Relaxed crystal structures

Hf3Zr2NbN6 (C2/m), relaxed in r2SCAN:
{"group": "C2/m", "cell": {"a": 5.542, "b": 9.587, "c": 5.565, "beta": 109.22}, "sites": [["Nb", "2b", 0, 0.5, 0], ["Zr", "4g", 0, 0.1661, 0], ["Hf", "2c", 0, 0, 0.5], ["Hf", "4h", 0, 0.6639, 0.5], ["N", "4i", 0.2505, 0, 0.2619], ["N", "8j", 0.2559, 0.331, 0.262]]}

Hf2MoRe (Fm-3m), relaxed in r2SCAN:
{"group": "Fm-3m", "cell": {"a": 6.569}, "sites": [["Mo", "4a", 0, 0, 0], ["Re", "4b", 0.5, 0.5, 0.5], ["Hf", "8c", 0.25, 0.25, 0.25]]}
